Relaxed structures: Ti2Pt3

Films of Ti2Pt3 with (010) faces were cut to different thicknesses. Each has the bulk's composition, and bare surfaces. Indices refer to the conventional cell of the ordered crystal (Cmcm). The in-plane lattice was held at the bulk's, and all atoms relaxed.

The (010) surface of Ti2Pt3 (Cmcm), 4.7 Å film, relaxed in r2SCAN:
20
Lattice="4.6282 0 0 0 14.1791 0 0 0 15.8984" pbc="T T F"
Pt 1.157 2.733 6.784
Pt 3.471 4.356 6.783
Pt 3.471 9.823 6.783
Pt 1.157 11.446 6.784
Ti 3.471 1.596 6.853
Ti 1.157 5.494 6.854
Ti 1.157 8.686 6.854
Ti 3.471 12.583 6.853
Pt 1.157 0 6.985
Pt 3.471 7.09 6.985
Pt 3.471 0 8.913
Pt 1.157 7.09 8.913
Ti 1.157 1.596 9.045
Ti 3.471 5.494 9.045
Ti 3.471 8.686 9.045
Ti 1.157 12.583 9.045
Pt 3.471 2.733 9.114
Pt 1.157 4.356 9.115
Pt 1.157 9.823 9.115
Pt 3.471 11.446 9.114

The (010) surface of Ti2Pt3 (Cmcm), 4.7 Å film, relaxed in PBEsol:
20
Lattice="4.5884 0 0 0 14.0308 0 0 0 15.8984" pbc="T T F"
Ti 3.441 1.566 6.832
Pt 1.147 2.71 6.801
Pt 3.441 4.305 6.806
Ti 1.147 5.45 6.829
Ti 1.147 8.581 6.829
Pt 3.441 9.726 6.806
Pt 1.147 11.321 6.801
Ti 3.441 12.464 6.832
Pt 1.147 0 6.99
Pt 3.441 7.015 6.992
Pt 3.441 0 8.909
Pt 1.147 7.015 8.907
Ti 1.147 1.566 9.066
Pt 3.441 2.71 9.097
Pt 1.147 4.305 9.092
Ti 3.441 5.45 9.069
Ti 3.441 8.581 9.069
Pt 1.147 9.726 9.092
Pt 3.441 11.321 9.097
Ti 1.147 12.464 9.066

The (010) surface of Ti2Pt3 (Cmcm), 7.1 Å film, relaxed in r2SCAN:
30
Lattice="4.6282 0 0 0 14.1791 0 0 0 18.269" pbc="T T F"
Ti 3.471 1.574 6.813
Pt 1.157 2.757 6.83
Pt 3.471 4.333 6.825
Ti 1.157 5.515 6.813
Ti 1.157 8.664 6.813
Pt 3.471 9.847 6.825
Pt 1.157 11.422 6.83
Ti 3.471 12.605 6.813
Pt 1.157 0 7.042
Pt 3.471 7.09 7.037
Pt 3.471 0 9.137
Ti 1.157 1.581 9.137
Pt 3.471 2.717 9.131
Pt 1.157 4.373 9.138
Ti 3.471 5.509 9.132
Pt 1.157 7.09 9.132
Ti 3.471 8.671 9.132
Pt 1.157 9.806 9.138
Pt 3.471 11.462 9.131
Ti 1.157 12.598 9.137
Pt 1.157 0 11.232
Pt 3.471 7.09 11.227
Pt 1.157 2.757 11.444
Pt 3.471 4.332 11.439
Pt 3.471 9.847 11.439
Pt 1.157 11.422 11.444
Ti 3.471 1.575 11.456
Ti 1.157 5.516 11.456
Ti 1.157 8.663 11.456
Ti 3.471 12.604 11.456

The (010) surface of Ti2Pt3 (Cmcm), 7.1 Å film, relaxed in PBEsol:
30
Lattice="4.5884 0 0 0 14.0308 0 0 0 18.269" pbc="T T F"
Ti 3.441 1.549 6.809
Pt 1.147 2.736 6.838
Pt 3.441 4.28 6.84
Ti 1.147 5.467 6.809
Ti 1.147 8.564 6.809
Pt 3.441 9.751 6.84
Pt 1.147 11.295 6.838
Ti 3.441 12.482 6.809
Pt 1.147 0 7.037
Pt 3.441 7.015 7.038
Pt 3.441 0 9.133
Ti 1.147 1.558 9.134
Pt 3.441 2.693 9.135
Pt 1.147 4.322 9.134
Ti 3.441 5.458 9.135
Pt 1.147 7.015 9.136
Ti 3.441 8.573 9.135
Pt 1.147 9.709 9.134
Pt 3.441 11.337 9.135
Ti 1.147 12.473 9.134
Pt 1.147 0 11.231
Pt 3.441 7.015 11.232
Pt 1.147 2.736 11.429
Pt 3.441 4.279 11.431
Pt 3.441 9.751 11.431
Pt 1.147 11.295 11.429
Ti 3.441 1.549 11.46
Ti 1.147 5.467 11.46
Ti 1.147 8.564 11.46
Ti 3.441 12.482 11.46

The (010) surface of Ti2Pt3 (Cmcm), 9.5 Å film, relaxed in r2SCAN:
40
Lattice="4.6282 0 0 0 14.1791 0 0 0 20.6397" pbc="T T F"
Ti 3.471 1.586 6.759
Pt 3.471 4.348 6.778
Pt 3.471 9.831 6.778
Ti 3.471 12.594 6.759
Pt 1.157 2.761 6.871
Ti 1.157 5.491 6.86
Ti 1.157 8.688 6.86
Pt 1.157 11.418 6.871
Pt 1.157 0 7.006
Pt 3.471 7.09 7.006
Pt 3.471 0 8.908
Pt 3.471 2.711 9.089
Ti 3.471 5.521 9.087
Ti 3.471 8.658 9.087
Pt 3.471 11.468 9.089
Ti 1.157 1.535 9.161
Pt 1.157 4.351 9.21
Pt 1.157 7.09 9.192
Pt 1.157 9.828 9.21
Ti 1.157 12.645 9.161
Pt 3.471 4.351 11.429
Pt 3.471 7.09 11.448
Pt 3.471 9.828 11.429
Ti 3.471 1.535 11.478
Ti 3.471 12.645 11.478
Pt 1.157 2.711 11.551
Ti 1.157 5.521 11.552
Ti 1.157 8.658 11.552
Pt 1.157 11.468 11.551
Pt 1.157 0 11.732
Pt 3.471 0 13.634
Pt 1.157 7.09 13.634
Pt 3.471 2.761 13.769
Ti 3.471 5.491 13.78
Ti 3.471 8.688 13.78
Pt 3.471 11.418 13.769
Ti 1.157 1.586 13.881
Pt 1.157 4.348 13.862
Pt 1.157 9.831 13.862
Ti 1.157 12.594 13.881

The (010) surface of Ti2Pt3 (Cmcm), 9.5 Å film, relaxed in PBEsol:
40
Lattice="4.5884 0 0 0 14.0308 0 0 0 20.6397" pbc="T T F"
Ti 3.441 1.553 6.724
Pt 3.441 4.301 6.746
Pt 3.441 9.73 6.746
Ti 3.441 12.478 6.724
Pt 1.147 2.752 6.93
Ti 1.147 5.443 6.884
Ti 1.147 8.588 6.884
Pt 1.147 11.279 6.93
Pt 1.147 0 7.029
Pt 3.441 7.015 6.957
Pt 3.441 0 8.893
Pt 3.441 2.689 9.027
Ti 3.441 5.473 9.047
Ti 3.441 8.558 9.047
Pt 3.441 11.342 9.027
Ti 1.147 1.51 9.208
Ti 1.147 12.521 9.208
Pt 1.147 4.292 9.278
Pt 1.147 7.015 9.25
Pt 1.147 9.739 9.278
Ti 3.441 1.51 11.432
Pt 3.441 4.292 11.361
Pt 3.441 7.015 11.39
Pt 3.441 9.739 11.361
Ti 3.441 12.521 11.432
Pt 1.147 2.689 11.613
Ti 1.147 5.473 11.593
Ti 1.147 8.558 11.593
Pt 1.147 11.342 11.613
Pt 1.147 0 11.747
Pt 3.441 0 13.611
Pt 3.441 2.752 13.709
Pt 1.147 7.015 13.683
Pt 3.441 11.279 13.709
Ti 3.441 5.443 13.756
Ti 3.441 8.588 13.756
Ti 1.147 1.553 13.916
Pt 1.147 4.301 13.894
Pt 1.147 9.73 13.894
Ti 1.147 12.478 13.916
